Relaxed structures: F-43m ScNiSb(100) on P-3m1 BaMg2P2(10-11)

6 cells of ScNiSb(100) on 3 of BaMg2P2(10-11), with [011] along [2-1-1-3]; the film is strained by +4.9% and −4.6% in the plane and +0.2% along its normal. The learned potential PET-MAD placed the film on the substrate, for up to three pairs of terminations. DFT then relaxed up to 6 Å on each side of the interface, with the rest of the substrate held and the rest of the film rigid, and the same atoms of each slab alone.

The interface (21 Ba, 42 Mg, 48 Ni, 42 P, 48 Sb and 48 Sc atoms), relaxed in r2SCAN+rVV10:
249
Lattice="2.175 8.4632 0 -13.0501 0 0 0 0 60.48" pbc="T T F"
Mg -8.7 3.185 6.955
Mg -4.349 3.185 6.955
Mg 0.001 3.185 6.955
P -10.873 4.409 7.348
P -6.523 4.409 7.348
P -2.173 4.409 7.348
Ba -8.697 6.896 7.457
Ba -4.348 6.896 7.457
Ba 0.003 6.896 7.457
P -8.7 0.82 7.798
P -4.35 0.82 7.798
P 0 0.82 7.798
Mg -10.874 1.991 8.622
Mg -6.524 1.991 8.622
Mg -2.174 1.991 8.622
Mg -10.875 4.851 9.935
Mg -6.525 4.851 9.935
Mg -2.175 4.851 9.935
P -8.701 6.1 10.689
P -4.351 6.1 10.689
P -0.001 6.1 10.689
Ba -8.7 0.071 10.941
Ba -4.35 0.071 10.941
Ba 0 0.071 10.941
P -10.876 2.526 11.155
P -6.526 2.526 11.155
P -2.176 2.526 11.155
Mg -8.7 3.758 11.899
Mg -4.35 3.758 11.899
Mg 0 3.758 11.899
Mg -8.7 6.539 13.321
Mg -4.35 6.539 13.321
Mg 0 6.539 13.321
P -10.875 7.778 14.108
P -6.525 7.778 14.108
P -2.175 7.778 14.108
Ba -10.875 1.756 14.297
Ba -6.525 1.756 14.297
Ba -2.175 1.756 14.297
P -8.7 4.196 14.486
P -4.35 4.196 14.486
P 0 4.196 14.486
Mg -10.875 5.435 15.273
Mg -6.525 5.435 15.273
Mg -2.175 5.435 15.273
Mg -10.875 8.216 16.695
Mg -6.525 8.216 16.695
Mg -2.175 8.216 16.695
P -10.875 0.991 17.481
P -6.525 0.991 17.481
P -2.175 0.991 17.481
Ba -8.7 3.432 17.67
Ba -4.35 3.432 17.67
Ba 0 3.432 17.67
P -10.875 5.873 17.859
P -6.525 5.873 17.859
P -2.175 5.873 17.859
Mg -8.7 7.112 18.646
Mg -4.35 7.112 18.646
Mg 0 7.112 18.646
Mg -10.875 1.43 20.068
Mg -6.525 1.43 20.068
Mg -2.175 1.43 20.068
P -8.7 2.668 20.855
P -4.35 2.668 20.855
P 0 2.668 20.855
Ba -10.875 5.109 21.044
Ba -6.525 5.109 21.044
Ba -2.175 5.109 21.044
P -8.7 7.55 21.233
P -4.35 7.55 21.233
P 0 7.55 21.233
Mg -8.7 0.326 22.019
Mg -4.35 0.326 22.019
Mg 0 0.326 22.019
Mg -8.7 3.107 23.442
Mg -4.35 3.107 23.442
Mg 0 3.107 23.442
P -6.518 4.339 24.204
P -10.915 4.352 24.188
P -2.164 4.332 24.29
Ba -8.694 6.774 24.405
Ba -4.366 6.783 24.434
Ba -0.009 6.809 24.442
P -0.007 0.731 24.593
P -8.666 0.75 24.612
P -4.35 0.766 24.605
Mg -10.858 1.947 25.241
Mg -6.521 2.018 25.393
Mg -2.154 1.958 25.413
Mg -10.932 4.834 26.752
Mg -6.554 4.838 26.772
Mg -2.131 4.847 26.849
P -8.779 5.96 27.491
P -4.43 6.014 27.63
P -10.884 2.412 27.698
Ba -2.372 8.455 27.739
Ba -10.796 8.366 27.838
Ba -6.58 8.413 27.949
P -2.104 2.251 28.032
P -6.451 2.508 28.02
P -0.123 6.049 27.953
Mg -8.671 3.596 28.416
Mg -4.194 3.556 28.427
Mg 0.06 3.528 28.597
Ni -5.286 5.519 29.648
Ni -0.278 7.652 29.689
Ni -10.543 2.346 29.826
Sc -1.976 1.746 30.9
Sc -6.012 2.951 30.961
Sc -0.853 5.766 31.041
Sb -4.42 0.16 31.146
Sb -7.35 5.888 31.114
Sb -8.522 1.626 31.194
Sb -3.442 4.455 31.172
Sc -9.922 4.608 31.175
Sc -4.81 7.325 31.213
Sb 1.687 7.324 31.215
Sc -11.026 0.186 31.284
Sb 0.597 3.053 31.32
Ni -3.965 2.32 32.593
Ni -7.929 3.759 32.648
Ni 0.016 0.946 32.718
Ni 1.135 5.191 32.714
Ni -2.849 6.555 32.693
Ni -6.851 7.977 32.738
Sb -11.029 0.227 34.245
Sc -4.487 0.223 34.169
Sc -8.485 1.645 34.191
Sb -1.978 1.651 34.165
Sb -5.941 3.026 34.152
Sc 0.57 3.058 34.239
Sc -3.416 4.436 34.176
Sb -9.923 4.465 34.204
Sc -7.377 5.853 34.168
Sb -0.877 5.861 34.195
Sb -4.843 7.275 34.226
Sc 1.65 7.298 34.201
Ni -6.491 0.93 35.701
Ni -10.478 2.341 35.701
Ni -1.416 3.751 35.701
Ni -5.403 5.162 35.701
Ni -9.391 6.572 35.701
Ni -0.328 7.983 35.701
Sc -11.022 0.226 37.221
Sb -4.497 0.227 37.236
Sb -8.484 1.637 37.236
Sc -1.959 1.636 37.221
Sc -5.947 3.047 37.221
Sb 0.578 3.048 37.236
Sc -9.934 4.457 37.221
Sb -3.409 4.458 37.236
Sb -7.397 5.869 37.236
Sc -0.872 5.868 37.221
Sc -4.859 7.278 37.221
Sb 1.666 7.279 37.236
Ni 0.034 0.93 38.741
Ni -3.953 2.341 38.741
Ni -7.941 3.751 38.741
Ni 1.122 5.162 38.741
Ni -2.866 6.572 38.741
Ni -6.853 7.983 38.741
Sb -11.022 0.227 40.276
Sc -4.497 0.226 40.261
Sc -8.484 1.636 40.261
Sb -1.959 1.637 40.276
Sb -5.947 3.048 40.276
Sc 0.578 3.047 40.261
Sb -9.934 4.458 40.276
Sc -3.409 4.457 40.261
Sc -7.397 5.868 40.261
Sb -0.872 5.869 40.276
Sb -4.859 7.279 40.276
Sc 1.666 7.278 40.261
Ni -6.491 0.93 41.781
Ni -10.478 2.341 41.781
Ni -1.416 3.751 41.781
Ni -5.403 5.162 41.781
Ni -9.391 6.572 41.781
Ni -0.328 7.983 41.781
Sc -11.022 0.226 43.301
Sb -4.497 0.227 43.316
Sb -8.484 1.637 43.316
Sc -1.959 1.636 43.301
Sc -5.947 3.047 43.301
Sb 0.578 3.048 43.316
Sc -9.934 4.457 43.301
Sb -3.409 4.458 43.316
Sb -7.397 5.869 43.316
Sc -0.872 5.868 43.301
Sc -4.859 7.278 43.301
Sb 1.666 7.279 43.316
Ni 0.034 0.93 44.821
Ni -3.953 2.341 44.821
Ni -7.941 3.751 44.821
Ni 1.122 5.162 44.821
Ni -2.866 6.572 44.821
Ni -6.853 7.983 44.821
Sc -4.497 0.226 46.341
Sc -8.484 1.636 46.341
Sc 0.578 3.047 46.341
Sc -3.409 4.457 46.341
Sc -7.397 5.868 46.341
Sc 1.666 7.278 46.341
Sb -11.022 0.227 46.356
Sb -1.959 1.637 46.356
Sb -5.947 3.048 46.356
Sb -9.934 4.458 46.356
Sb -0.872 5.869 46.356
Sb -4.859 7.279 46.356
Ni -6.491 0.93 47.861
Ni -10.478 2.341 47.861
Ni -1.416 3.751 47.861
Ni -5.403 5.162 47.861
Ni -9.391 6.572 47.861
Ni -0.328 7.983 47.861
Sc -11.026 0.221 49.378
Sb -4.495 0.223 49.363
Sb -8.492 1.633 49.362
Sc -1.958 1.636 49.379
Sc -5.951 3.042 49.378
Sb 0.58 3.044 49.363
Sc -9.933 4.457 49.379
Sb -3.417 4.454 49.362
Sb -7.395 5.865 49.363
Sc -0.876 5.863 49.378
Sc -4.858 7.278 49.379
Sb 1.658 7.276 49.362
Ni 0.033 0.923 50.862
Ni -3.954 2.335 50.852
Ni -7.942 3.744 50.862
Ni 1.121 5.157 50.852
Ni -2.867 6.565 50.862
Ni -6.854 7.978 50.852
Sc -4.481 0.203 52.329
Sc -8.508 1.649 52.327
Sc 0.594 3.024 52.329
Sc -3.433 4.47 52.327
Sc -7.381 5.845 52.329
Sc 1.642 7.291 52.327
Sb -11.009 0.268 52.491
Sb -1.979 1.583 52.487
Sb -5.934 3.089 52.491
Sb -9.954 4.404 52.487
Sb -0.859 5.91 52.491
Sb -4.879 7.225 52.487
Ni -6.49 0.922 53.576
Ni -1.415 3.744 53.576
Ni -9.39 6.565 53.576

The strained slab of F-43m ScNiSb(100) alone (48 Ni, 48 Sb and 48 Sc atoms), relaxed in r2SCAN+rVV10:
144
Lattice="2.175 8.4632 0 -13.0501 0 0 0 0 38.4" pbc="T T F"
Ni -10.492 2.322 7.428
Ni -5.417 5.142 7.428
Ni -0.342 7.963 7.428
Sb -4.587 0.233 8.522
Sb -8.42 1.591 8.522
Sb 0.488 3.054 8.522
Sb -3.345 4.412 8.522
Sb -7.487 5.875 8.522
Sb 1.73 7.234 8.522
Sc -11.028 0.213 8.636
Sc -1.979 1.613 8.636
Sc -5.954 3.034 8.636
Sc -9.954 4.433 8.636
Sc -0.878 5.855 8.636
Sc -4.878 7.254 8.636
Ni 0.02 0.912 10.134
Ni -3.967 2.322 10.118
Ni -7.955 3.732 10.134
Ni 1.108 5.143 10.118
Ni -2.88 6.554 10.134
Ni -6.867 7.964 10.118
Sb -11.038 0.2 11.637
Sc -4.503 0.202 11.583
Sc -8.508 1.62 11.583
Sb -1.973 1.62 11.637
Sb -5.963 3.021 11.637
Sc 0.572 3.023 11.583
Sb -9.948 4.441 11.637
Sc -3.433 4.441 11.583
Sc -7.403 5.844 11.583
Sb -0.888 5.842 11.637
Sb -4.873 7.262 11.637
Sc 1.642 7.262 11.583
Ni -6.507 0.909 13.117
Ni -10.494 2.319 13.117
Ni -1.432 3.73 13.117
Ni -5.419 5.14 13.117
Ni -9.407 6.551 13.117
Ni -0.344 7.961 13.117
Sc -11.038 0.204 14.638
Sc -1.975 1.615 14.638
Sc -5.963 3.025 14.638
Sc -9.95 4.436 14.638
Sc -0.888 5.846 14.638
Sc -4.875 7.257 14.638
Sb -4.513 0.205 14.652
Sb -8.5 1.616 14.652
Sb 0.562 3.026 14.652
Sb -3.425 4.437 14.652
Sb -7.413 5.848 14.652
Sb 1.65 7.258 14.652
Ni 0.018 0.909 16.157
Ni -3.969 2.319 16.157
Ni -7.957 3.73 16.157
Ni 1.106 5.14 16.157
Ni -2.882 6.551 16.157
Ni -6.869 7.961 16.157
Sb -11.038 0.205 17.692
Sc -4.513 0.204 17.678
Sc -8.5 1.615 17.678
Sb -1.975 1.616 17.692
Sb -5.963 3.026 17.692
Sc 0.562 3.025 17.678
Sb -9.95 4.437 17.692
Sc -3.425 4.436 17.678
Sc -7.413 5.846 17.678
Sb -0.888 5.848 17.692
Sb -4.875 7.258 17.692
Sc 1.65 7.257 17.678
Ni -6.507 0.909 19.197
Ni -10.494 2.319 19.197
Ni -1.432 3.73 19.197
Ni -5.419 5.14 19.197
Ni -9.407 6.551 19.197
Ni -0.344 7.961 19.197
Sc -11.038 0.204 20.718
Sb -4.513 0.205 20.732
Sb -8.5 1.616 20.732
Sc -1.975 1.615 20.718
Sc -5.963 3.025 20.718
Sb 0.562 3.026 20.732
Sc -9.95 4.436 20.718
Sb -3.425 4.437 20.732
Sb -7.413 5.848 20.732
Sc -0.888 5.846 20.718
Sc -4.875 7.257 20.718
Sb 1.65 7.258 20.732
Ni 0.018 0.909 22.237
Ni -3.969 2.319 22.237
Ni -7.957 3.73 22.237
Ni 1.106 5.14 22.237
Ni -2.882 6.551 22.237
Ni -6.869 7.961 22.237
Sb -11.038 0.205 23.772
Sc -4.513 0.204 23.758
Sc -8.5 1.615 23.758
Sb -1.975 1.616 23.772
Sb -5.963 3.026 23.772
Sc 0.562 3.025 23.758
Sb -9.95 4.437 23.772
Sc -3.425 4.436 23.758
Sc -7.413 5.846 23.758
Sb -0.888 5.848 23.772
Sb -4.875 7.258 23.772
Sc 1.65 7.257 23.758
Ni -6.507 0.909 25.277
Ni -10.494 2.319 25.277
Ni -1.432 3.73 25.277
Ni -5.419 5.14 25.277
Ni -9.407 6.551 25.277
Ni -0.344 7.961 25.277
Sc -11.042 0.2 26.795
Sb -4.511 0.202 26.779
Sb -8.508 1.612 26.779
Sc -1.974 1.615 26.795
Sc -5.967 3.021 26.795
Sb 0.564 3.023 26.779
Sc -9.949 4.436 26.795
Sb -3.433 4.433 26.779
Sb -7.411 5.844 26.779
Sc -0.892 5.842 26.795
Sc -4.874 7.257 26.795
Sb 1.642 7.254 26.779
Ni 0.017 0.902 28.279
Ni -3.97 2.314 28.269
Ni -7.958 3.723 28.279
Ni 1.105 5.135 28.269
Ni -2.883 6.544 28.279
Ni -6.87 7.956 28.269
Sc -4.497 0.182 29.745
Sc -8.524 1.627 29.743
Sc 0.578 3.003 29.745
Sc -3.449 4.449 29.743
Sc -7.397 5.824 29.745
Sc 1.626 7.27 29.743
Sb -11.025 0.247 29.908
Sb -1.995 1.562 29.903
Sb -5.951 3.068 29.908
Sb -9.97 4.383 29.903
Sb -0.875 5.889 29.908
Sb -4.895 7.204 29.903
Ni -6.506 0.901 30.992
Ni -1.431 3.722 30.992
Ni -9.406 6.543 30.992
